Relaxed structures: Ge/Si0.78125Ge0.21875 on Si(001)

Each layer is strained to the substrate's lattice, and an alloy is one quasirandom cell.

A superlattice of the two layers (Ge57Si39), relaxed in r2SCAN:
96
Lattice="7.682 0 0 0 7.682 0 0 0 33.947" pbc="T T T"
Ge 3.845 0.003 0.697
Ge 7.677 0.005 0.71
Ge 3.845 3.837 0.697
Ge 7.677 3.835 0.702
Ge 1.923 0 2.16
Ge 5.758 0.006 2.168
Ge 1.923 3.84 2.155
Ge 5.759 3.835 2.164
Ge 1.922 1.922 3.616
Ge 5.76 1.922 3.625
Ge 1.921 5.76 3.615
Ge 5.76 5.76 3.616
Ge 0.001 1.92 5.075
Ge 3.839 1.921 5.077
Ge 0 5.762 5.072
Ge 3.841 5.761 5.074
Ge 0 0 6.531
Ge 3.84 -0.001 6.531
Ge 0 3.842 6.53
Ge 3.84 3.842 6.531
Ge 1.92 0 7.987
Ge 5.761 0 7.987
Ge 1.92 3.842 7.987
Ge 5.761 3.841 7.986
Ge 1.921 1.921 9.443
Ge 5.761 1.921 9.443
Ge 1.921 5.761 9.443
Ge 5.761 5.761 9.443
Ge 0 1.922 10.898
Ge 3.841 1.921 10.9
Ge 0 5.76 10.897
Ge 3.84 5.761 10.9
Ge 0.001 -0.001 12.35
Ge 3.84 0 12.356
Ge 0.001 3.842 12.356
Ge 3.84 3.842 12.357
Ge 1.916 0.001 13.811
Ge 1.92 3.841 13.815
Ge 5.762 3.843 13.812
Ge 5.765 7.681 13.807
Ge 1.917 1.918 15.27
Ge 5.765 1.918 15.26
Ge 1.916 5.765 15.27
Ge 5.766 5.765 15.268
Ge 3.848 1.896 16.714
Ge 7.676 1.923 16.731
Ge 3.842 5.787 16.719
Ge 7.681 5.759 16.739
Si 3.848 0.003 18.14
Si 7.676 0.003 18.13
Ge 3.846 3.838 18.15
Si 7.677 3.838 18.144
Si 1.915 0.022 19.467
Si 1.895 3.818 19.508
Si 5.788 3.842 19.533
Si 5.768 7.681 19.499
Si 1.914 1.906 20.861
Si 5.77 1.912 20.871
Ge 1.914 5.775 20.87
Si 5.771 5.771 20.881
Si 0.005 1.913 22.236
Si 3.838 1.892 22.21
Si 3.862 5.791 22.245
Si 7.664 5.77 22.266
Si 3.844 0.013 23.619
Si 7.68 0.007 23.614
Si 0.022 3.836 23.593
Ge 3.819 3.831 23.598
Si 1.913 0.02 24.971
Si 5.77 0.025 24.976
Si 1.893 3.821 24.996
Ge 5.792 3.818 25.003
Si 1.887 1.912 26.355
Si 5.794 1.888 26.378
Ge 1.912 5.769 26.379
Ge 5.769 5.798 26.404
Ge 3.839 1.889 27.73
Si 0.001 1.91 27.76
Si 0.005 5.77 27.809
Si 3.835 5.789 27.783
Si 0.002 0.01 29.148
Si 7.678 3.829 29.136
Ge 3.844 3.852 29.157
Si 3.838 7.669 29.164
Si 1.915 0.025 30.505
Si 5.767 0.001 30.516
Si 1.892 3.814 30.516
Si 5.79 3.838 30.536
Si 1.916 1.917 31.889
Si 5.766 1.915 31.886
Ge 1.911 5.762 31.888
Si 5.771 5.764 31.886
Si 3.842 1.921 33.234
Si 7.68 1.915 33.245
Si 3.866 5.76 33.252
Si 7.657 5.765 33.27
